Relaxed structures: Pmn21 WTe2(001) on Pca21 HfO2(110)

5 cells of WTe2(001) on 3 of HfO2(110), with [110] along [1-10]; the film is strained by +4.4% and −4.5% in the plane and +0.6% along its normal. The learned potential PET-MAD placed the film on the substrate, for up to three pairs of terminations. DFT then relaxed up to 6 Å on each side of the interface, with the rest of the substrate held and the rest of the film rigid, and the same atoms of each slab alone.

The interface (60 Hf, 120 O, 40 Te and 20 W atoms), relaxed in r2SCAN+rVV10:
240
Lattice="0 7.2403 0 -15.1113 0 0 0 0 44.8" pbc="T T F"
O -13.897 3.314 7.121
O -8.86 3.314 7.121
O -3.823 3.314 7.121
O -11.71 0.472 7.153
O -6.673 0.472 7.153
O -1.636 0.472 7.153
O -11.291 3.242 7.296
O -6.254 3.242 7.296
O -1.217 3.242 7.296
Hf -10.133 1.577 7.598
Hf -5.096 1.577 7.598
Hf -0.059 1.577 7.598
Hf -15.079 4.904 7.564
Hf -10.042 4.904 7.564
Hf -5.005 4.904 7.564
O -14.263 6.813 7.644
O -9.226 6.813 7.644
O -4.189 6.813 7.644
O -11.846 5.319 8.456
O -6.809 5.319 8.456
O -1.772 5.319 8.456
Hf -12.584 3.36 8.874
Hf -7.547 3.36 8.874
Hf -2.51 3.36 8.874
Hf -12.57 7.155 8.896
Hf -7.533 7.155 8.896
Hf -2.496 7.155 8.896
O -13.839 1.675 9.223
O -8.802 1.675 9.223
O -3.765 1.675 9.223
O -11.296 1.631 9.332
O -6.259 1.631 9.332
O -1.222 1.631 9.332
O -14.36 4.509 9.324
O -9.323 4.509 9.324
O -4.286 4.509 9.324
O -11.888 3.944 10.745
O -6.851 3.944 10.745
O -1.814 3.944 10.745
O -13.853 6.786 10.697
O -8.816 6.786 10.697
O -3.779 6.786 10.697
O -11.333 6.698 10.838
O -6.296 6.698 10.838
O -1.259 6.698 10.838
Hf -15.09 1.244 11.01
Hf -10.053 1.244 11.01
Hf -5.016 1.244 11.01
Hf -10.096 5.037 11.157
Hf -5.059 5.037 11.157
Hf -0.022 5.037 11.157
O -14.408 3.073 11.606
O -9.371 3.073 11.606
O -4.334 3.073 11.606
O -11.899 1.577 12.05
O -6.862 1.577 12.05
O -1.824 1.577 12.05
Hf -12.59 6.875 12.557
Hf -7.553 6.875 12.557
Hf -2.515 6.875 12.557
Hf -12.59 3.377 12.684
Hf -7.553 3.377 12.684
Hf -2.515 3.377 12.684
O -13.85 5.201 12.83
O -8.813 5.201 12.83
O -3.776 5.201 12.83
O -14.417 0.687 12.905
O -9.38 0.687 12.905
O -4.343 0.687 12.905
O -11.332 5.086 12.94
O -6.295 5.086 12.94
O -1.258 5.086 12.94
O -13.85 3.036 14.346
O -8.813 3.036 14.346
O -3.776 3.036 14.346
O -11.899 0.195 14.381
O -6.862 0.195 14.381
O -1.824 0.195 14.381
O -11.332 2.921 14.456
O -6.295 2.921 14.456
O -1.258 2.921 14.456
Hf -15.108 4.745 14.601
Hf -10.071 4.745 14.601
Hf -5.034 4.745 14.601
Hf -15.108 1.247 14.729
Hf -10.071 1.247 14.729
Hf -5.034 1.247 14.729
O -14.417 6.545 15.235
O -9.38 6.545 15.235
O -4.343 6.545 15.235
O -11.899 5.05 15.668
O -6.862 5.05 15.668
O -1.824 5.05 15.668
Hf -12.59 3.107 16.174
Hf -7.553 3.107 16.174
Hf -2.515 3.107 16.174
Hf -12.59 6.85 16.302
Hf -7.553 6.85 16.302
Hf -2.515 6.85 16.302
O -13.85 1.434 16.447
O -8.813 1.434 16.447
O -3.776 1.434 16.447
O -14.417 4.16 16.522
O -9.38 4.16 16.522
O -4.343 4.16 16.522
O -11.332 1.319 16.557
O -6.295 1.319 16.557
O -1.258 1.319 16.557
O -11.899 3.668 17.998
O -6.862 3.668 17.998
O -1.824 3.668 17.998
O -13.85 6.509 17.963
O -8.813 6.509 17.963
O -3.776 6.509 17.963
O -11.332 6.394 18.073
O -6.295 6.394 18.073
O -1.258 6.394 18.073
Hf -15.108 0.978 18.219
Hf -10.071 0.978 18.219
Hf -5.034 0.978 18.219
Hf -15.108 4.721 18.346
Hf -10.071 4.721 18.346
Hf -5.034 4.721 18.346
O -14.415 2.779 18.836
O -9.383 2.777 18.834
O -4.341 2.779 18.835
O -11.895 1.279 19.3
O -6.864 1.281 19.282
O -1.82 1.28 19.285
Hf -7.574 6.557 19.746
Hf -2.535 6.56 19.748
Hf -12.606 6.562 19.767
Hf -12.577 3.104 19.896
Hf -7.544 3.105 19.892
Hf -2.5 3.101 19.889
O -4.332 0.404 20.146
O -13.857 4.902 20.069
O -8.818 4.9 20.057
O -3.779 4.9 20.063
O -14.411 0.402 20.159
O -9.382 0.399 20.16
O -11.336 4.797 20.21
O -6.298 4.808 20.196
O -1.262 4.801 20.198
O -13.837 2.735 21.561
O -8.791 2.737 21.562
O -6.293 2.678 21.647
O -3.752 2.735 21.553
O -11.87 7.061 21.615
O -6.808 7.082 21.565
O -1.778 7.074 21.576
O -11.336 2.657 21.68
O -1.261 2.667 21.67
Hf -10.089 0.976 22.017
Hf -5.045 0.999 21.998
Hf -0.006 0.988 22.02
Hf -15.107 4.445 21.968
Hf -10.063 4.429 22.001
Hf -5.019 4.441 21.961
O -14.388 6.268 22.479
O -9.333 6.256 22.465
O -4.311 6.266 22.454
O -11.773 4.763 23.227
O -6.738 4.781 23.178
O -1.713 4.774 23.196
Hf -12.663 2.781 23.308
Hf -7.598 2.8 23.307
Hf -2.595 2.773 23.305
Hf -7.538 6.683 23.334
Hf -12.607 6.664 23.412
Hf -2.521 6.687 23.351
O -13.826 1.118 23.591
O -8.767 1.113 23.557
O -3.754 1.109 23.557
O -6.335 1.079 23.732
O -4.213 3.842 23.74
O -14.274 3.878 23.742
O -11.383 1.019 23.793
O -1.324 1.048 23.761
O -9.232 3.835 23.758
Te -0.703 4.078 26.314
Te -3.702 5.559 26.308
Te -9.785 1.18 26.385
Te -12.759 2.661 26.427
Te -6.8 6.91 26.399
Te -0.75 0.398 26.937
Te -3.757 1.872 26.887
Te -6.837 3.281 26.91
Te -9.83 4.753 26.948
Te -12.838 6.218 26.912
W -14.052 3.971 28.341
W -1.941 5.4 28.334
W -4.933 6.849 28.313
W -7.97 1.036 28.371
W -10.963 2.5 28.4
W -4.544 4.059 28.442
W -13.635 1.176 28.508
W -1.525 2.629 28.488
W -7.6 5.497 28.528
W -10.612 6.97 28.533
Te -2.7 0.375 29.891
Te -5.71 1.823 29.877
Te -8.742 3.259 29.943
Te -11.792 4.73 29.922
Te -14.805 6.175 29.908
Te -11.847 1.038 30.523
Te -14.859 2.503 30.499
Te -2.777 3.924 30.473
Te -5.754 5.381 30.466
Te -8.808 6.826 30.529
Te -4.514 0.451 33.577
Te -7.537 1.899 33.577
Te -10.559 3.347 33.577
Te -13.581 4.795 33.577
Te -1.492 6.243 33.577
Te -13.579 1.179 34.181
Te -1.49 2.627 34.181
Te -4.513 4.076 34.181
Te -7.535 5.524 34.181
Te -10.557 6.972 34.181
W -6.329 0.539 35.564
W -9.351 1.987 35.564
W -12.373 3.436 35.564
W -0.284 4.884 35.564
W -3.307 6.332 35.564
W -0.703 0.441 35.744
W -3.725 1.889 35.744
W -6.747 3.337 35.744
W -9.769 4.785 35.744
W -12.792 6.233 35.744
Te -11.588 1.241 37.141
Te -14.611 2.689 37.141
Te -2.522 4.137 37.141
Te -5.544 5.585 37.141
Te -8.566 7.033 37.141
Te -2.517 0.525 37.728
Te -5.539 1.973 37.728
Te -8.561 3.421 37.728
Te -11.584 4.869 37.728
Te -14.606 6.317 37.728

The strained slab of Pmn21 WTe2(001) alone (40 Te and 20 W atoms), relaxed in r2SCAN+rVV10:
60
Lattice="0 7.2403 0 -15.1113 0 0 0 0 25.6" pbc="T T F"
Te -9.801 1.178 7.108
Te -12.823 2.626 7.108
Te -0.734 4.074 7.108
Te -3.756 5.522 7.108
Te -6.778 6.97 7.108
Te -0.787 0.402 7.681
Te -3.809 1.85 7.681
Te -6.831 3.298 7.681
Te -9.854 4.746 7.681
Te -12.876 6.195 7.681
W -8.001 1.052 9.101
W -11.024 2.5 9.101
W -14.046 3.948 9.101
W -1.957 5.396 9.101
W -4.979 6.843 9.101
W -13.652 1.169 9.25
W -1.562 2.617 9.25
W -4.585 4.064 9.25
W -7.607 5.513 9.251
W -10.629 6.961 9.251
Te -2.732 0.372 10.664
Te -5.755 1.82 10.664
Te -8.777 3.268 10.665
Te -11.799 4.716 10.665
Te -14.821 6.165 10.664
Te -11.856 1.035 11.248
Te -14.878 2.483 11.248
Te -2.789 3.931 11.248
Te -5.812 5.379 11.248
Te -8.834 6.827 11.248
Te -4.577 0.402 14.342
Te -7.599 1.85 14.342
Te -10.621 3.298 14.342
Te -13.643 4.746 14.342
Te -1.554 6.194 14.342
Te -13.642 1.131 14.947
Te -1.553 2.579 14.947
Te -4.575 4.027 14.947
Te -7.597 5.475 14.947
Te -10.619 6.923 14.947
W -6.391 0.49 16.33
W -9.414 1.938 16.33
W -12.436 3.387 16.33
W -0.347 4.835 16.33
W -3.369 6.283 16.33
W -0.765 0.392 16.51
W -3.787 1.84 16.51
W -6.809 3.288 16.51
W -9.832 4.737 16.51
W -12.854 6.184 16.51
Te -11.651 1.192 17.906
Te -14.673 2.64 17.906
Te -2.584 4.088 17.906
Te -5.606 5.537 17.906
Te -8.628 6.984 17.906
Te -2.579 0.476 18.493
Te -5.601 1.924 18.493
Te -8.624 3.372 18.493
Te -11.646 4.82 18.493
Te -14.668 6.268 18.493

The interface (60 Hf, 120 O, 40 Te and 20 W atoms), relaxed in r2SCAN+rVV10:
240
Lattice="0 7.2403 0 -15.1113 0 0 0 0 44.8" pbc="T T F"
O -12.316 5.448 6.676
O -7.279 5.448 6.676
O -2.242 5.448 6.676
Hf -12.77 3.586 7.442
Hf -7.733 3.586 7.442
Hf -2.696 3.586 7.442
O -13.766 1.646 7.563
O -11.31 1.599 7.561
O -8.729 1.646 7.563
O -6.272 1.599 7.561
O -3.692 1.646 7.563
O -1.235 1.599 7.561
Hf -12.517 7.216 7.61
Hf -7.48 7.216 7.61
Hf -2.443 7.216 7.61
O -14.539 4.338 7.722
O -9.501 4.338 7.722
O -4.464 4.338 7.722
O -11.971 4.017 9.148
O -6.934 4.017 9.148
O -1.897 4.017 9.148
O -13.875 6.777 9.063
O -8.838 6.777 9.063
O -3.801 6.777 9.063
Hf -15.105 1.331 9.186
Hf -10.068 1.331 9.186
Hf -5.031 1.331 9.186
O -11.326 6.713 9.217
O -6.289 6.713 9.217
O -1.252 6.713 9.217
Hf -15.108 5.002 9.503
Hf -10.07 5.002 9.503
Hf -5.033 5.002 9.503
O -14.447 3.06 10.024
O -9.409 3.06 10.024
O -4.372 3.06 10.024
O -11.924 1.602 10.379
O -6.886 1.602 10.379
O -1.849 1.602 10.379
Hf -12.62 6.926 10.962
Hf -7.582 6.926 10.962
Hf -2.545 6.926 10.962
Hf -12.605 3.368 11.092
Hf -7.568 3.368 11.092
Hf -2.531 3.368 11.092
O -13.845 5.207 11.215
O -8.808 5.207 11.215
O -3.771 5.207 11.215
O -14.422 0.696 11.269
O -9.385 0.696 11.269
O -4.348 0.696 11.269
O -11.333 5.075 11.318
O -6.296 5.075 11.318
O -1.259 5.075 11.318
O -13.85 3.036 12.73
O -8.813 3.036 12.73
O -3.776 3.036 12.73
O -11.899 0.195 12.766
O -6.862 0.195 12.766
O -1.824 0.195 12.766
O -11.332 2.921 12.841
O -6.295 2.921 12.841
O -1.258 2.921 12.841
Hf -15.108 4.745 12.986
Hf -10.071 4.745 12.986
Hf -5.034 4.745 12.986
Hf -15.108 1.247 13.114
Hf -10.071 1.247 13.114
Hf -5.034 1.247 13.114
O -14.417 6.545 13.62
O -9.38 6.545 13.62
O -4.343 6.545 13.62
O -11.899 5.05 14.052
O -6.862 5.05 14.052
O -1.824 5.05 14.052
Hf -12.59 3.107 14.559
Hf -7.553 3.107 14.559
Hf -2.515 3.107 14.559
Hf -12.59 6.85 14.686
Hf -7.553 6.85 14.686
Hf -2.515 6.85 14.686
O -13.85 1.434 14.832
O -8.813 1.434 14.832
O -3.776 1.434 14.832
O -11.332 1.319 14.942
O -6.295 1.319 14.942
O -1.258 1.319 14.942
O -14.417 4.16 14.907
O -9.38 4.16 14.907
O -4.343 4.16 14.907
O -13.85 6.509 16.348
O -8.813 6.509 16.348
O -3.776 6.509 16.348
O -11.899 3.668 16.383
O -6.862 3.668 16.383
O -1.824 3.668 16.383
O -11.332 6.394 16.458
O -6.295 6.394 16.458
O -1.258 6.394 16.458
Hf -15.108 0.978 16.604
Hf -10.071 0.978 16.604
Hf -5.034 0.978 16.604
Hf -15.108 4.721 16.731
Hf -10.071 4.721 16.731
Hf -5.034 4.721 16.731
O -14.417 2.778 17.237
O -9.38 2.778 17.237
O -4.343 2.778 17.237
O -11.899 1.283 17.67
O -6.862 1.283 17.67
O -1.824 1.283 17.67
Hf -12.59 6.581 18.176
Hf -7.553 6.581 18.176
Hf -2.515 6.581 18.176
Hf -12.59 3.083 18.303
Hf -7.553 3.083 18.303
Hf -2.515 3.083 18.303
O -13.85 4.907 18.449
O -8.813 4.907 18.449
O -3.776 4.907 18.449
O -14.417 0.393 18.524
O -9.38 0.393 18.524
O -4.343 0.393 18.524
O -11.332 4.792 18.559
O -6.295 4.792 18.559
O -1.258 4.792 18.559
O -13.852 2.735 19.962
O -8.813 2.741 19.961
O -3.78 2.746 19.964
O -11.913 7.141 20.016
O -6.881 7.146 20.018
O -1.84 7.139 20.015
O -11.327 2.62 20.061
O -6.291 2.627 20.078
O -1.256 2.613 20.076
Hf -0.014 4.449 20.192
Hf -10.076 4.455 20.192
Hf -5.044 4.457 20.202
Hf -10.084 0.925 20.322
Hf -5.058 0.925 20.324
Hf -0.024 0.911 20.329
O -14.462 6.219 20.902
O -9.426 6.234 20.903
O -4.387 6.237 20.903
O -11.933 4.751 21.24
O -6.903 4.768 21.24
O -1.867 4.759 21.228
Hf -12.59 2.819 21.788
Hf -7.538 2.842 21.817
Hf -2.512 2.832 21.814
Hf -12.574 6.492 22.047
O -13.834 1.092 22.074
O -8.797 1.118 22.067
O -3.762 1.115 22.058
O -14.496 3.774 22.119
O -9.44 3.809 22.118
O -4.394 3.833 22.134
Hf -7.546 6.499 22.072
Hf -2.518 6.488 22.058
O -1.276 1.034 22.228
O -11.347 1.076 22.203
O -6.312 1.062 22.219
O -12.03 3.515 23.565
O -6.929 3.524 23.57
O -1.911 3.524 23.563
Hf -15.034 0.534 23.662
Hf -10.009 0.625 23.653
Hf -4.96 0.607 23.665
O -13.844 6.118 23.661
O -1.191 6.145 23.676
O -11.279 6.215 23.665
O -8.829 6.199 23.679
O -6.236 6.202 23.7
O -3.769 6.207 23.695
Hf -10.247 4.287 23.824
Hf -0.121 4.288 23.833
Hf -5.154 4.303 23.876
O -9.751 2.41 24.533
O -4.657 2.413 24.523
O -14.854 2.303 24.564
Te -2.045 2.153 26.76
Te -14.101 3.691 26.811
Te -11.06 5.065 26.849
Te -8.053 6.514 26.82
Te -5.046 0.66 26.858
Te -11.019 1.38 27.394
Te -8.002 2.842 27.388
Te -5.001 4.289 27.363
Te -1.981 5.724 27.358
Te -14.058 7.193 27.362
W -6.845 0.584 28.835
W -3.826 2.021 28.784
W -0.814 3.475 28.765
W -12.871 4.968 28.82
W -9.835 6.389 28.83
W -1.193 0.708 28.922
W -13.266 2.171 28.923
W -10.249 3.599 28.969
W -7.234 5.052 28.974
W -4.211 6.474 28.97
Te -0.033 5.706 30.344
Te -9.087 1.36 30.392
Te -6.046 2.8 30.371
Te -3.03 4.232 30.354
Te -12.117 7.175 30.363
Te -2.973 0.576 30.94
Te -15.071 2.025 30.913
Te -12.06 3.472 30.951
Te -9.025 4.906 30.975
Te -5.997 6.355 30.974
Te -7.27 1.421 34.044
Te -4.248 2.869 34.044
Te -1.225 4.317 34.044
Te -13.314 5.766 34.044
Te -10.292 7.214 34.044
Te -1.227 0.702 34.649
Te -13.316 2.15 34.649
Te -10.294 3.598 34.649
Te -7.272 5.046 34.649
Te -4.25 6.494 34.649
W -8.478 0.062 36.032
W -5.455 1.51 36.032
W -2.433 2.958 36.032
W -14.522 4.406 36.032
W -11.5 5.854 36.032
W -11.082 1.412 36.212
W -8.059 2.86 36.212
W -5.037 4.308 36.212
W -2.015 5.756 36.212
W -14.104 7.204 36.212
Te -3.218 0.764 37.608
Te -0.196 2.212 37.608
Te -12.285 3.66 37.608
Te -9.263 5.108 37.608
Te -6.24 6.556 37.608
Te -12.29 0.047 38.195
Te -9.268 1.495 38.195
Te -6.245 2.943 38.195
Te -3.223 4.391 38.195
Te -0.201 5.839 38.195
